Relaxed structures: CdRu on amorphous HfO2

The learned potential PET-MAD made the oxide and the electrode by melting and quenching. DFT then relaxed the atoms toward forces of 0.1 eV/Å.

A periodic stack of oxide and electrode (Cd35Hf42O84Ru34), relaxed in r2SCAN:
195
Lattice="10.5 0 0 0 10.5 0 0 0 27.6448" pbc="T T T"
Hf 6.134 4.021 0.037
Hf 1.358 1.43 0.221
O 8.053 5.26 0.56
Hf 0.097 8.622 0.575
Hf 7.97 1.24 0.713
O 9.896 2.131 0.686
O 5.969 2.138 0.997
O 1.432 10.102 1.156
O 0.154 4.687 1.3
O 9.201 9.979 1.254
O 1.653 7.665 1.553
O 7.046 7.373 1.652
O 2.577 5.348 1.819
O 4.169 9.531 1.794
O 6.791 10.262 1.762
O 5.87 4.7 1.969
O 9.73 7.417 2.012
O 1.528 2.292 2.108
O 8.043 2.956 2.21
Hf 10.074 3.154 2.606
Hf 7.631 5.559 2.594
Hf 8.215 8.776 2.637
Hf 0.935 6.059 2.707
Hf 2.439 9.117 2.777
O 4.274 1.453 3.02
Hf 5.872 2.904 2.977
Hf 5.451 10.308 3.293
O 9.48 5.021 3.474
O 1.752 0.231 3.798
Hf 2.571 2.313 3.783
O 1.312 4.049 3.964
O 7.936 6.926 4.086
O 1.51 7.703 4.096
O 6.641 1.427 4.156
O 9.588 1.977 4.174
O 4.276 3.58 4.219
O 6.86 9.181 4.19
O 9.426 9.505 4.186
O 4.061 9.138 4.331
O 7.077 4.238 4.407
Hf 0.169 0.466 5.034
Hf 8.824 5.717 5.43
Hf 7.875 2.433 5.5
O 5.139 6.315 5.499
O 1.494 2.043 5.583
O 0.355 5.853 5.621
Hf 8.107 9.196 5.808
Hf 4.871 4.404 5.914
Hf 0.986 7.775 6.048
Hf 4.63 8.111 5.983
O 9.297 3.802 6.144
Hf 1.063 3.985 6.073
O 8.688 0.625 6.237
O 9.157 7.56 6.386
O 6.194 2.948 6.513
O 2.966 4.353 6.49
O 0.507 9.644 6.454
O 2.809 7.798 6.699
O 6.251 9.17 6.655
Ru 5.747 1.905 8.254
Cd 6.774 6.249 8.29
Ru 5.77 10.102 8.464
Cd 9.253 0.499 8.555
Cd 10.156 3.399 9.021
Cd 1.396 5.577 8.98
Cd 4.268 7.61 9.008
Cd 3.653 3.656 9.107
Cd 3.241 0.725 9.157
Cd 9.023 8.121 9.279
Ru 6.4 4.009 9.713
Cd 1.051 9.491 9.858
Ru 7.848 2.153 10.098
Ru 7.205 10.093 10.439
Cd 8.681 5.468 10.636
Ru 5.403 1.749 10.778
Ru 0.992 1.785 10.808
Ru 4.765 9.649 11.016
Ru 3.239 5.495 11.123
Ru 0.48 7.01 11.111
Ru 2.87 7.953 11.295
Ru 9.481 0.139 11.429
Cd 5.888 6.882 11.427
Ru 0.769 4.583 11.719
Ru 3.067 2.488 11.75
Ru 5.186 4.031 11.875
Ru 9.444 2.837 11.965
Ru 8.671 8.202 11.997
Ru 2.491 10.474 12.072
Ru 7.219 1.291 12.505
Ru 6.484 9.31 12.849
Ru 0.495 8.963 12.85
Ru 4.699 0.725 13.074
Cd 7.62 4.657 13.126
Ru 1.999 6.518 13.17
Ru 0.329 1.162 13.283
Ru 3.12 4.317 13.441
Ru 9.996 6.427 13.372
Ru 4.088 8.689 13.359
Ru 8.733 10.082 13.823
Ru 2.539 1.89 14.07
Ru 5.517 2.927 14.113
Cd 5.298 5.97 14.184
Cd 0.42 3.717 14.328
Ru 7.74 7.542 14.31
Ru 8.561 2.236 14.398
Ru 6.593 0.538 14.862
Cd 2.078 9.829 14.953
Cd 10.102 8.291 15.536
Ru 5.884 8.681 15.477
Cd 8.715 5.033 15.629
Cd 3.404 7.412 15.687
Cd 1.169 5.857 15.818
Cd 10.23 0.778 16.007
Cd 4.239 0.863 16.085
Cd 3.59 3.762 16.095
Cd 6.778 2.835 16.594
Cd 7.685 7.221 17.122
Cd 0.641 3.438 17.441
Cd 7.09 10.259 17.469
Cd 2.022 0.952 17.994
Cd 5.022 7.929 18.017
Cd 2.815 5.894 18.237
Cd 9.969 9.511 18.364
Cd 8.548 4.545 18.472
Cd 5.412 4.816 18.594
Cd 10.436 6.695 18.604
Cd 8.843 1.706 18.667
Cd 2.255 8.718 18.861
O 7.111 5.257 20.246
O 2.634 2.091 21.004
O 0.406 6.372 21.061
Hf 7.133 7.068 21.179
O 5.21 7.322 21.333
O 8.777 8.276 21.446
Hf 1.988 0.302 21.503
O 7.565 1.656 21.492
O 9.412 3.934 21.463
O 10.481 10.221 21.541
O 2.269 8.7 21.58
O 5.346 3.087 21.724
Hf 7.481 3.726 21.656
O 4.059 10.462 21.684
O 6.541 9.694 21.8
Hf 0.287 8.157 21.865
Hf 0.552 4.711 22.15
O 2.696 5.028 22.246
Hf 5.715 1.05 22.286
Hf 4.282 8.611 22.422
Hf 8.454 10.291 22.359
Hf 3.422 3.143 22.466
O 7.385 5.936 22.735
O 1.227 2.925 22.953
O 1.816 0.289 23.542
O 9.349 1.216 23.711
O 4.31 1.738 23.718
O 7.561 3.627 23.659
O 6.902 0.77 23.902
O 0.639 5.661 23.912
O 0.418 8.248 23.868
O 3.061 7.821 24.035
O 8.45 9.187 24.002
O 4.846 5.975 24.141
Hf 2.776 5.684 24.213
O 5.223 9.056 24.179
Hf 0.522 1.802 24.414
O 3.115 3.755 24.618
Hf 6.755 5.367 24.572
Hf 1.847 9.32 25.024
Hf 7.897 2.199 25.098
O 6.852 7.423 25.186
Hf 6.974 9.614 25.207
O 9.771 3.029 25.421
Hf 10.106 6.958 25.36
O 6.013 3.447 25.532
Hf 4.703 7.538 25.602
Hf 4.287 2.388 25.699
O 8.543 5.568 25.701
O 0.969 0.51 25.999
O 5.514 0.754 26.093
O 3.116 6.247 26.189
O 3.458 9.139 26.323
O 8.045 0.504 26.426
O 0.899 8.235 26.367
O 0.495 5.703 26.624
O 5.818 5.844 26.704
O 9.018 8.016 26.836
O 1.351 3.28 26.985
O 5.936 8.703 26.997
O 7.863 3.002 27.058
Hf 9.714 4.16 27.141
O 3.295 1.281 27.238
O 4.099 3.815 27.307
Hf 7.361 7.032 27.306
Hf 4.591 10.232 27.548
Hf 2.39 4.922 27.575

A periodic stack of oxide and electrode (Cd35Hf42O84Ru34), relaxed in r2SCAN:
195
Lattice="10.5 0 0 0 10.5 0 0 0 27.5709" pbc="T T T"
O 4.174 3.581 0.083
O 10.127 10.495 0.128
Hf 3.321 1.705 0.252
O 2.044 5.717 0.379
O 8.993 3.189 0.479
Hf 7.013 2.627 0.629
Hf 6.305 6.771 0.639
Hf 5.861 10.109 0.63
O 1.838 8.314 0.825
O 4.73 8.396 0.883
O 7.365 8.613 1.029
O 4.503 5.979 1.103
O 10.262 5.189 1.318
O 9.935 8.038 1.28
O 5.245 1.538 1.375
Hf 0.39 3.281 1.538
O 2.669 0.327 1.603
Hf 0.628 9.809 1.717
O 7.853 6.017 1.798
O 2.458 2.941 1.98
Hf 0.945 6.698 1.993
Hf 4.146 4.275 2.14
O 6.109 3.841 2.183
O 0.328 1.4 2.308
O 7.704 1.974 2.565
O 5.92 10.054 2.673
Hf 8.365 7.965 2.785
O 9.282 9.899 2.825
O 2.774 7.375 2.986
Hf 4.495 8.619 3.18
O 6.133 7.499 3.252
Hf 2.537 1.266 3.448
Hf 7.733 4.316 3.396
O 1.509 5.14 3.428
Hf 5.952 1.446 3.555
O 9.647 3.43 3.57
O 10.041 7.049 3.588
Hf 9.274 1.177 3.746
O 4.184 2.57 3.747
O 1.434 9.911 3.72
O 4.355 5.179 3.898
O 4.106 0.024 4.284
O 7.813 5.863 4.566
O 1.302 2.08 4.746
O 6.553 3.325 4.666
O 7.453 0.738 4.8
Hf 2.862 6.394 4.779
O 8.102 8.373 4.753
Hf 0.872 3.996 4.96
O 4.26 7.822 5.072
O 9.844 0.341 5.5
Hf 4.715 3.799 5.521
Hf 6.303 7.11 5.472
O 1.289 7.44 5.541
Hf 9.492 6.826 5.639
Hf 0.963 9.472 5.632
O 2.67 4.517 5.77
O 10.155 5.016 6.065
O 6.088 9.26 6.119
Hf 8.107 9.818 6.165
O 4.749 1.861 6.321
O 5.424 5.482 6.289
Hf 4.429 10.434 6.367
O 9.848 8.639 6.641
O 2.487 10.134 6.6
O 7.775 7.045 6.869
Cd 7.38 5.633 8.608
Cd 2.412 7.717 8.83
Cd 9.701 8.606 8.958
Cd 4.996 8.785 9.093
Cd 7.49 10.494 9.091
Cd 8.657 3.011 9.179
Cd 10.317 5.615 9.343
Cd 5.368 1.944 9.738
Cd 4.435 5.728 9.756
Cd 1.732 3.374 10.036
Cd 0.095 0.832 10.26
Cd 3.006 0.33 10.512
Ru 1.95 5.999 11.033
Ru 0.977 8.471 11.008
Cd 6.649 4.248 11.182
Ru 7.858 1.554 11.429
Ru 5.635 10.069 11.402
Cd 6.569 7.226 11.51
Ru 3.59 8.21 11.552
Cd 8.802 9.397 11.67
Ru 3.84 3.671 11.751
Cd 9.834 3.944 11.843
Ru 9.928 6.737 12.074
Ru 1.787 1.972 12.509
Ru 5.519 2.027 12.499
Ru 4.038 6.04 12.65
Ru 1.292 10.024 12.73
Ru 9.863 1.396 12.9
Ru 1.796 4.538 13.214
Ru 3.76 0.311 13.276
Ru 7.9 5.324 13.323
Ru 1.701 7.093 13.315
Ru 6.792 0.047 13.54
Ru 5.097 8.536 13.598
Ru 7.739 2.633 13.844
Cd 8.063 7.991 13.968
Ru 5.617 4.091 14.116
Ru 3.385 2.755 14.169
Ru 10.124 5.833 14.359
Ru 9.035 0.03 14.595
Ru 2.685 8.952 14.6
Ru 10.111 3.338 14.653
Ru 5.968 6.403 14.654
Ru 0.144 8.626 14.801
Ru 3.518 5.513 14.967
Ru 5.765 1.677 15.068
Cd 1.102 1.013 15.355
Ru 7.854 4.522 15.701
Ru 1.766 3.828 15.799
Ru 4.199 7.733 16.015
Cd 6.444 9.428 16.003
Ru 8.216 1.677 16.228
Cd 1.372 6.527 16.343
Cd 3.691 0.579 16.353
Cd 8.822 7.051 16.635
Cd 4.552 3.514 16.783
Ru 1.858 9.074 16.922
Cd 10.026 4.367 17.291
Cd 9.644 9.769 17.275
Cd 6.167 6.086 17.371
Cd 6.133 1.02 17.987
Cd 3.463 5.91 18.162
Cd 7.405 3.601 18.363
Cd 1.982 3.348 18.498
Cd 4.247 8.931 18.505
Cd 9.841 1.792 18.57
Cd 1.872 0.423 18.782
Cd 7.143 8.642 18.823
Cd 1.025 7.773 19.097
O 7.626 4.455 20.665
O 0.176 6.413 20.68
O 3.045 0.681 20.827
O 7.875 7.864 21.011
Hf 8.671 6.08 21.211
Hf 1.673 2.022 21.405
O 5.857 9.915 21.482
O 2.126 3.951 21.622
O 10.338 1.72 21.862
O 5.021 2.754 22.108
Hf 4.499 0.62 22.16
Hf 1.334 5.776 22.256
Hf 6.715 3.914 22.391
Hf 7.272 9.012 22.545
O 9.345 9.702 22.607
O 9.865 5.501 22.792
O 7.33 5.791 22.825
O 3.385 5.869 22.803
O 2.729 1.822 23.186
O 8.227 2.997 23.238
O 3.435 9.47 23.159
Hf 3.526 3.776 23.299
Hf 9.235 1.092 23.376
O 1.427 7.532 23.365
O 7.29 0.442 23.464
O 5.693 7.841 23.634
Hf 3.632 7.577 23.919
O 5.435 4.491 24.019
O 1.36 4.544 24.069
O 8.39 7.95 24.089
Hf 10.41 8.668 24.065
O 4.928 0.799 24.234
Hf 9.634 4.265 24.33
O 0.85 10.454 24.459
O 10.192 2.406 24.764
Hf 7.028 6.687 24.753
Hf 3.21 0.033 24.919
O 3.438 3.486 25.316
O 8.004 4.922 25.298
O 8.888 0.229 25.416
Hf 6.619 0.641 25.408
O 2.973 6.245 25.591
O 3.38 8.678 25.687
Hf 5.312 4.259 26.04
O 10.245 8.315 25.958
Hf 0.241 1.079 26.137
O 6.429 2.574 26.124
Hf 1.879 4.647 26.117
O 10.38 5.029 26.107
O 5.51 6.402 26.219
O 6.691 9.279 26.171
O 2.165 0.729 26.48
O 4.63 0.48 26.712
O 7.99 7.015 26.766
Hf 8.705 9.072 26.954
O 1.19 2.842 27.262
Hf 8.813 5.235 27.399
Hf 3.25 7.324 27.38
O 6.798 4.66 27.526
O 7.429 0.71 27.564

A periodic stack of oxide and electrode (Cd35Hf42O84Ru34), relaxed in r2SCAN:
195
Lattice="10.5 0 0 0 10.5 0 0 0 27.5031" pbc="T T T"
O 5.325 4.06 0.002
Hf 1.002 1.084 0.395
O 0.581 9.596 0.413
Hf 4.715 6.094 0.496
O 2.959 7.952 0.466
O 9.25 0.998 0.692
O 9.183 7.813 0.709
O 7.258 9.608 0.665
Hf 7.846 4.17 0.852
O 6.854 5.896 0.908
Hf 3.767 3.165 1.087
O 5.257 1.529 1.216
Hf 0.969 7.777 1.244
O 1.803 3.809 1.523
O 5.272 7.76 1.619
Hf 7.307 7.82 1.614
O 2.499 0.246 1.683
Hf 4.03 9.465 1.758
O 4.155 5.03 2.081
O 9.541 3.814 2.164
O 7.265 2.951 2.336
O 0.582 1.512 2.372
O 0.519 6.254 2.532
Hf 9.104 1.787 2.792
O 0.057 8.714 2.914
O 7.525 0.587 3.127
O 4.021 2.725 3.088
O 2.619 8.52 3.057
Hf 5.867 1.761 3.226
Hf 0.759 4.318 3.267
O 7.338 8.569 3.427
O 4.824 10.314 3.425
Hf 1.178 10.377 3.425
O 7.863 6.135 3.566
Hf 4.194 4.539 4.103
Hf 9.899 7.198 4.141
O 9.832 0.271 4.216
O 2.39 5.387 4.228
O 6.074 3.635 4.537
O 4.821 6.471 4.533
O 1.434 2.989 4.573
O 8.997 2.66 4.711
Hf 2.78 7.353 4.669
Hf 8.016 4.446 4.837
O 9.991 5.193 4.78
O 2.483 0.396 4.889
Hf 6.66 7.263 4.934
Hf 7.961 10.088 4.88
O 6.137 1.116 5.247
O 0.942 7.517 5.325
O 8.732 8.224 5.459
Hf 4.471 10.183 5.454
O 6.211 9.05 5.812
O 3.874 3.596 5.939
Hf 2.303 2.105 6.045
O 3.564 8.534 6.003
O 7.305 5.84 6.121
Hf 5.611 2.664 6.498
O 8.402 0.312 6.706
O 7.544 3.313 6.698
O 4.118 1.175 6.796
O 0.653 1.525 6.896
Hf 9.22 2.118 6.867
Cd 0.477 5.218 7.063
Cd 9.761 8.221 7.722
Cd 6.23 8.875 8.295
Cd 7.636 5.693 8.413
Cd 2.117 9.677 8.625
Ru 8.541 0.15 8.812
Ru 7.285 2.827 8.959
Ru 0.354 1.47 9.051
Cd 3.285 6.87 9.095
Cd 2.243 3.526 9.227
Ru 9.847 3.764 9.218
Cd 4.551 1.419 9.26
Cd 5.03 4.57 9.332
Ru 10.231 6.172 9.434
Ru 8.265 7.981 10.08
Ru 4.353 9.24 10.296
Ru 5.993 7.056 10.437
Ru 10.249 9.88 10.394
Ru 6.797 0.136 10.472
Ru 2.265 0.826 10.879
Ru 9.023 1.815 10.88
Ru 1.717 8.312 10.966
Cd 8.301 4.892 11.142
Ru 6.33 2.797 11.185
Cd 1.636 5.393 11.357
Ru 0.746 2.651 11.551
Ru 10.072 7.373 11.684
Ru 3.697 3.378 11.787
Ru 3.967 7.164 11.939
Ru 4.688 1.036 12.042
Ru 5.593 5.193 12.121
Ru 8.466 9.485 12.16
Ru 5.787 9.059 12.353
Ru 3.258 9.539 12.585
Ru 7.562 7.158 12.651
Ru 7.074 0.991 12.883
Cd 0.483 10.388 12.97
Ru 2.649 1.54 13.424
Ru 7.042 3.664 13.474
Cd 9.625 5.252 13.645
Cd 1.766 7.268 13.649
Cd 9.484 2.358 13.695
Ru 1.628 3.864 13.691
Ru 3.668 5.146 13.786
Ru 4.861 2.797 14.058
Ru 4.887 0.103 14.355
Ru 6.199 6.247 14.44
Ru 4.469 7.838 14.368
Cd 9.72 8.126 14.435
Cd 7.138 9.078 14.879
Cd 2.27 9.751 15.257
Cd 7.036 1.516 15.614
Cd 1.158 2.106 15.797
Cd 9.581 0.135 15.889
Cd 1.106 5.653 15.89
Ru 3.29 3.949 16.142
Cd 6.142 4.173 16.337
Cd 8.272 6.316 16.385
Cd 4.086 1.459 16.613
Cd 4.062 6.427 16.675
Cd 4.837 9.242 16.823
Cd 8.993 2.979 17.182
Cd 0.214 8.17 17.336
Cd 1.226 3.87 18.119
Cd 2.338 9.877 18.341
Cd 4.058 3.517 18.755
Cd 9.813 5.763 18.858
Cd 7.033 6.275 19.022
Cd 4.821 8.086 19.299
O 1.557 0.389 20.56
O 3.71 5.285 20.552
O 1.459 7.422 20.708
O 4.2 2.199 20.843
Hf 1.832 5.489 20.936
O 9.216 8.877 21.151
Hf 0.821 9.162 21.383
O 1.43 3.415 21.468
O 4.674 7.938 21.571
O 7.814 1.571 21.673
Hf 2.481 1.697 21.745
Hf 5.253 5.914 21.672
O 6.25 4.057 21.833
Hf 5.892 1.978 22.106
O 6.077 10.368 22.158
O 9.623 5.029 22.281
Hf 8.264 10.219 22.33
Hf 9.092 7.135 22.518
O 7.12 6.3 22.562
O 2.314 9.684 22.747
Hf 4.405 9.476 22.777
O 1.974 5.452 22.963
O 0.285 7.985 23.093
O 10.125 10.474 23.107
O 4.075 1.16 23.188
Hf 7.805 4.367 23.24
Hf 0.606 3.917 23.363
O 7.787 8.542 23.442
O 4.635 6.123 23.553
O 1.688 2.164 23.709
O 6.693 2.652 23.91
O 9.335 3.187 24.223
O 8.894 6.218 24.359
Hf 6.477 7.172 24.532
O 5.064 8.808 24.496
Hf 0.81 9.469 24.48
O 3.927 3.702 24.847
Hf 3.03 5.709 24.82
O 6.75 5.068 24.888
O 2.281 7.616 25.012
Hf 3.174 1.734 25.068
O 1.233 4.599 25.191
O 2.588 10.265 25.417
Hf 5.779 3.457 25.563
O 9.994 8.511 25.658
O 5.104 1.5 25.78
O 7.891 0.36 25.891
O 0.027 0.506 25.876
Hf 9.15 2.03 25.868
O 4.734 6.798 26.036
Hf 3.651 8.611 26.08
O 7.414 7.594 26.229
Hf 9.229 6.711 26.253
O 7.429 2.734 26.868
O 0.134 2.759 26.989
O 3.008 5.142 27.043
O 2.688 2.132 27.075
O 9.243 4.854 27.081
Hf 9.115 9.691 27.144
Hf 6.265 0.633 27.192
Hf 1.026 4.566 27.237
O 0.645 6.54 27.197
O 4.733 9.815 27.34

A periodic stack of oxide and electrode (Cd35Hf42O84Ru34), relaxed in r2SCAN:
195
Lattice="10.5 0 0 0 10.5 0 0 0 27.5687" pbc="T T T"
Hf 5.837 1.792 0.018
Hf 8.482 9.463 0.197
Hf 5.674 6.699 0.353
O 2.026 0.277 0.53
O 10.005 8.092 0.477
O 1.527 5.25 0.843
O 4.598 0.289 0.873
O 7.278 0.692 1.088
O 2.041 7.97 1.109
O 6.976 8.466 1.096
O 7.158 5.587 1.292
O 9.641 4.836 1.442
O 4.047 5.693 1.411
O 4.498 8.275 1.413
O 0.034 2.226 1.507
O 5.314 3.035 1.451
O 2.722 3.055 1.562
O 9.612 10.128 1.829
Hf 0.838 3.97 2.304
Hf 5.888 9.766 2.318
Hf 2.862 0.915 2.367
Hf 8.716 1.405 2.514
Hf 0.259 8.483 2.466
O 7.874 3.185 2.786
Hf 4.287 4.023 2.818
Hf 3.539 7.207 2.858
Hf 8.256 5.174 3.015
O 9.302 7.079 3.096
O 1.712 9.922 3.097
O 1.502 6.93 3.309
O 4.344 0.17 3.446
O 7.395 0.086 3.541
O 2.353 4.514 3.718
O 4.912 5.758 3.667
O 5.356 8.394 3.739
O 1.99 1.87 3.916
O 10.039 4.217 3.969
O 9.624 1.31 4.383
O 10.165 9.149 4.415
O 4.613 3.021 4.514
O 7.536 6.043 4.743
O 3.31 7.519 4.915
Hf 0.991 0.176 4.96
Hf 9.025 7.513 5.083
Hf 1.76 6.119 5.185
Hf 4.484 9.377 5.324
Hf 7.898 0.241 5.474
Hf 2.657 3.141 5.538
Hf 5.262 6.111 5.64
Hf 9.875 3.059 5.658
O 5.881 0.361 5.865
O 7.817 2.298 5.909
O 2.677 10.113 5.877
O 3.438 5.18 6.037
O 0.12 6.871 6.002
O 7.876 8.823 6.027
O 1.047 4.337 6.14
O 0.963 1.906 6.18
Hf 5.782 2.617 6.282
O 5.285 7.92 6.548
O 6.003 4.548 6.619
O 3.814 2.335 6.917
Cd 9.799 10.134 7.986
Cd 8.579 4.373 8.11
Cd 6.615 8.887 8.12
Cd 2.821 0.773 8.205
Cd 1.148 4.618 8.434
Cd 6.411 1.602 9.059
Cd 4.248 5.398 9.304
Cd 0.487 7.359 9.342
Cd 8.066 6.918 10.038
Cd 1.319 10.122 10.269
Cd 9.236 1.168 10.488
Ru 9.829 4.758 10.531
Cd 6.852 4.268 10.588
Cd 5.122 8.07 10.578
Ru 7.18 9.778 10.607
Cd 1.288 2.599 10.768
Ru 2.05 5.398 10.887
Cd 3.832 0.683 11.274
Ru 9.593 8.883 11.305
Cd 4.151 3.626 11.677
Ru 6.59 1.632 11.778
Ru 0.344 6.785 12.031
Ru 8.627 3.104 12.316
Cd 2.798 8.269 12.308
Ru 7.396 7.994 12.556
Ru 8.637 5.577 12.729
Ru 0.512 4.332 12.81
Cd 5.203 6.253 12.813
Ru 5.645 9.859 12.882
Ru 8.168 10.429 12.884
Ru 0.655 10.207 13.092
Ru 2.303 2.17 13.383
Ru 6.567 4.045 13.637
Ru 5.031 1.813 13.747
Ru 2.355 5.848 13.672
Ru 10.186 1.987 13.849
Ru 9.537 8.267 13.79
Ru 3.321 10.451 14.158
Ru 3.951 4.155 14.401
Ru 10.425 6.083 14.531
Ru 7.647 1.725 14.551
Ru 8.835 4.074 14.78
Ru 7.609 6.471 14.872
Cd 4.551 8.031 14.942
Ru 7.239 9.065 14.88
Cd 1.547 8.379 15.084
Ru 1.226 3.559 15.187
Ru 9.443 10.412 15.169
Ru 1.258 0.807 15.404
Ru 5.527 0.195 15.603
Ru 3.423 2.071 15.702
Ru 5.803 2.885 15.884
Cd 5.404 5.627 16.247
Ru 9.694 2.298 16.408
Cd 2.499 5.611 16.543
Cd 9.192 7.962 16.623
Ru 7.552 3.946 16.962
Cd 10.146 5.136 17.144
Cd 3.23 10.034 17.099
Cd 7.59 0.837 17.301
Cd 6.158 8.796 17.587
Cd 1.583 2.438 17.875
Cd 0.124 10.318 17.857
Cd 4.364 2.178 18.297
Cd 0.971 7.526 18.335
Cd 7.475 6.354 18.38
Cd 3.933 7.32 18.496
Cd 9.262 3.02 19
Cd 6.237 3.954 19.349
O 0.422 7.505 20.677
O 2.959 9.288 20.921
Hf 0.985 9.431 20.881
O 9.378 3.238 21.24
O 4.59 1.077 21.278
O 3.199 3.84 21.33
O 1.082 1.09 21.427
O 6.392 8.758 21.435
O 9.586 9.94 21.547
O 7.715 1.113 21.714
O 6.543 3.84 21.667
O 8.44 6.088 21.682
O 4.61 6.578 21.661
Hf 2.838 2.008 21.933
Hf 4.522 9.6 22.04
Hf 6.497 6.825 22.072
Hf 9.707 1.483 22.17
Hf 6.027 2.023 22.415
Hf 3.298 5.358 22.502
Hf 10.385 6.896 22.454
Hf 8.302 4.255 22.649
Hf 7.903 9.661 22.669
O 1.12 8.556 22.967
O 1.385 5.634 23.069
O 2.951 0.385 23.275
O 6.017 0.057 23.376
O 4.377 2.413 23.526
O 9.102 8.07 23.475
O 1.864 2.923 23.703
O 9.606 2.857 23.756
O 6.926 5.588 23.777
O 6.673 8.05 23.823
O 4.073 8.656 23.791
O 8.823 0.464 23.94
O 9.561 5.438 23.955
O 7.032 2.966 24.108
O 4.274 4.993 24.101
Hf 2.23 9.339 24.399
Hf 0.627 4.189 24.697
Hf 8.184 6.94 24.93
Hf 3.136 1.744 25.001
Hf 5.766 4.417 25.199
Hf 5.774 9.411 25.17
Hf 8.378 1.862 25.344
O 1.386 0.511 25.403
O 3.907 10.397 25.772
O 1.786 5.364 25.941
O 6.66 0.643 25.971
O 7.766 8.618 26.015
O 2.01 8.242 26.124
O 4.51 2.801 26.238
O 9.799 3.298 26.254
O 7.021 5.829 26.298
O 1.919 2.842 26.382
O 9.608 6.159 26.398
O 4.982 8.157 26.567
O 9.355 0.631 26.743
O 4.673 5.339 26.689
O 7.23 3.175 26.776
Hf 0.649 1.42 27.165
Hf 0.937 6.862 27.231
Hf 3.045 4.346 27.336
Hf 8.515 4.73 27.38
Hf 3.355 9.206 27.499
